Relaxed crystal structures

La2C2H (C2/c), relaxed in r2SCAN:
{"group": "C2/c", "cell": {"a": 13.394, "b": 4.427, "c": 6.729, "beta": 107.22}, "sites": [["La", "8f", 0.1361, 0.1857, 0.111], ["C", "8f", 0.2222, 0.3703, 0.5143], ["H", "4e", 0, 0.9013, 0.25]]}

La2H2Se (P-3m1), relaxed in r2SCAN:
{"group": "P-3m1", "cell": {"a": 4.144, "c": 6.908}, "sites": [["La", "2d", "1/3", "2/3", 0.2217], ["H", "2d", "1/3", "2/3", 0.8726], ["Se", "1b", 0, 0, 0.5]]}

La2CI (P63/mmc), relaxed in PBEsol:
{"group": "P6_3/mmc", "cell": {"a": 3.894, "c": 15.819}, "sites": [["La", "4f", "1/3", "2/3", 0.0885], ["C", "2a", 0, 0, 0], ["I", "2d", "1/3", "2/3", 0.75]]}

LaHCl (P4/nmm), relaxed in r2SCAN:
{"group": "P4/nmm", "origin": 2, "cell": {"a": 3.842, "c": 7.894}, "sites": [["La", "2c", 0.25, 0.25, 0.1903], ["H", "2a", 0.75, 0.25, 0], ["Cl", "2c", 0.25, 0.25, 0.6335]]}

La2C2I (C2/c), relaxed in r2SCAN:
{"group": "C2/c", "cell": {"a": 16.108, "b": 4.358, "c": 7.013, "beta": 100.12}, "sites": [["La", "8f", 0.1601, 0.2027, 0.1556], ["C", "8f", 0.2265, 0.3666, 0.5265], ["I", "4e", 0, 0.714, 0.25]]}

La2CBr (P63/mmc), relaxed in r2SCAN:
{"group": "P6_3/mmc", "cell": {"a": 3.891, "c": 15.356}, "sites": [["La", "4f", "1/3", "2/3", 0.0921], ["C", "2a", 0, 0, 0], ["Br", "2d", "1/3", "2/3", 0.75]]}

La2CCl (P63/mmc), relaxed in r2SCAN:
{"group": "P6_3/mmc", "cell": {"a": 3.856, "c": 14.776}, "sites": [["La", "4f", "1/3", "2/3", 0.0963], ["C", "2a", 0, 0, 0], ["Cl", "2d", "1/3", "2/3", 0.75]]}

La4CH2Br2 (R-3m), relaxed in r2SCAN:
{"group": "R-3m", "cell": {"a": 3.915, "c": 46.143}, "sites": [["La", "6c", 0, 0, 0.303], ["La", "6c", 0, 0, 0.2014], ["C", "3a", 0, 0, 0], ["H", "6c", 0, 0, 0.1495], ["Br", "6c", 0, 0, 0.417]]}

La4C3Br2 (C2/m), relaxed in r2SCAN:
{"group": "C2/m", "cell": {"a": 7.117, "b": 3.893, "c": 15.323, "beta": 93.19}, "sites": [["La", "4i", 0.3459, 0, 0.0905], ["La", "4i", 0.3623, 0, 0.3994], ["C", "2a", 0, 0, 0], ["C", "4i", 0.0692, 0, 0.4717], ["Br", "4i", 0.6875, 0, 0.2455]]}

La2CBr (R-3m), relaxed in r2SCAN:
{"group": "R-3m", "cell": {"a": 3.893, "c": 22.924}, "sites": [["La", "6c", 0, 0, 0.2716], ["C", "3a", 0, 0, 0], ["Br", "3b", 0, 0, 0.5]]}

La2CBr (P-3m1), relaxed in r2SCAN:
{"group": "P-3m1", "cell": {"a": 3.866, "c": 7.739}, "sites": [["La", "2d", "1/3", "2/3", 0.1837], ["C", "1a", 0, 0, 0], ["Br", "1b", 0, 0, 0.5]]}
